Relaxed structures: Fm-3m Mg2Sn(110) on Fm-3m RbBr(110)

1 cell of Mg2Sn(110) on 1 of RbBr(110), with [1-10] along [1-10]; the film is strained by +1.8% and +1.8% in the plane and −0.8% along its normal. The learned potential PET-MAD placed the film on the substrate, for up to three pairs of terminations. DFT then relaxed up to 6 Å on each side of the interface, with the rest of the substrate held and the rest of the film rigid, and the same atoms of each slab alone.

The interface (8 Br, 20 Mg, 8 Rb and 10 Sn atoms), relaxed in r2SCAN+rVV10:
46
Lattice="4.8483 0 0 0 6.8565 0 0 0 56" pbc="T T F"
Rb 2.417 3.425 7.496
Br 2.438 6.854 7.482
Rb 0.007 0.003 9.811
Br 4.844 3.432 9.804
Br 2.424 0 12.274
Rb 2.424 3.428 12.274
Rb 0 0 14.698
Br 0 3.428 14.698
Br 2.424 0 17.122
Rb 2.424 3.428 17.122
Rb 0 0 19.546
Br 0 3.428 19.546
Br 2.425 6.852 21.822
Rb 2.426 3.423 22.209
Rb 0.002 6.842 24.073
Br 0.003 3.412 24.909
Sn 2.43 6.83 27.008
Mg 0.006 1.612 27.267
Mg 0.006 5.184 27.255
Mg 2.43 1.656 29.457
Sn 0.006 3.403 29.494
Mg 2.431 5.15 29.455
Mg 0.004 1.679 31.868
Mg 0.008 5.126 31.869
Sn 2.43 6.831 31.869
Mg 2.432 1.698 34.233
Sn 0.006 3.402 34.233
Mg 2.429 5.107 34.232
Mg 0.004 1.679 36.596
Mg 0.008 5.126 36.597
Sn 2.43 6.831 36.596
Mg 2.432 1.698 38.96
Sn 0.006 3.402 38.96
Mg 2.429 5.107 38.959
Mg 0.004 1.679 41.323
Mg 0.008 5.126 41.324
Sn 2.43 6.831 41.324
Mg 2.432 1.698 43.688
Sn 0.006 3.402 43.687
Mg 2.429 5.107 43.687
Mg 0.007 1.723 46.084
Mg 0.008 5.081 46.086
Sn 2.428 6.831 46.073
Mg 2.432 1.864 48.235
Mg 2.432 4.934 48.232
Sn 0.007 3.404 48.521

The slab of Fm-3m RbBr(110) alone (8 Br and 8 Rb atoms), relaxed in r2SCAN+rVV10:
16
Lattice="4.8483 0 0 0 6.8565 0 0 0 30.24" pbc="T T F"
Rb 2.417 3.425 6.702
Br 2.438 6.854 6.687
Rb 0.007 0.003 9.016
Br 4.844 3.432 9.009
Br 2.424 0 11.479
Rb 2.424 3.428 11.479
Rb 0 0 13.903
Br 0 3.428 13.903
Br 2.424 0 16.327
Rb 2.424 3.428 16.327
Rb 0 0 18.751
Br 0 3.428 18.751
Br 2.432 0.003 21.218
Rb 2.42 3.426 21.216
Rb 0.014 6.842 23.525
Br 4.84 3.425 23.553

The strained slab of Fm-3m Mg2Sn(110) alone (20 Mg and 10 Sn atoms), relaxed in r2SCAN+rVV10:
30
Lattice="4.8483 0 0 0 6.8565 0 0 0 34.56" pbc="T T F"
Sn 2.433 6.828 6.529
Mg 0.009 1.499 6.803
Mg 0.009 5.299 6.801
Mg 2.433 1.651 8.968
Sn 0.009 3.4 8.955
Mg 2.433 5.148 8.969
Mg 0.007 1.676 11.37
Mg 0.01 5.124 11.371
Sn 2.432 6.828 11.37
Mg 2.434 1.696 13.735
Sn 0.008 3.4 13.734
Mg 2.431 5.105 13.734
Mg 0.007 1.676 16.097
Mg 0.01 5.124 16.098
Sn 2.432 6.828 16.098
Mg 2.434 1.696 18.462
Sn 0.008 3.4 18.462
Mg 2.431 5.105 18.461
Mg 0.007 1.676 20.825
Mg 0.01 5.124 20.826
Sn 2.432 6.828 20.825
Mg 2.434 1.696 23.189
Sn 0.008 3.4 23.189
Mg 2.431 5.105 23.189
Mg 0.009 1.721 25.585
Mg 0.011 5.079 25.587
Sn 2.431 6.829 25.575
Mg 2.434 1.862 27.737
Mg 2.434 4.932 27.734
Sn 0.01 3.402 28.022
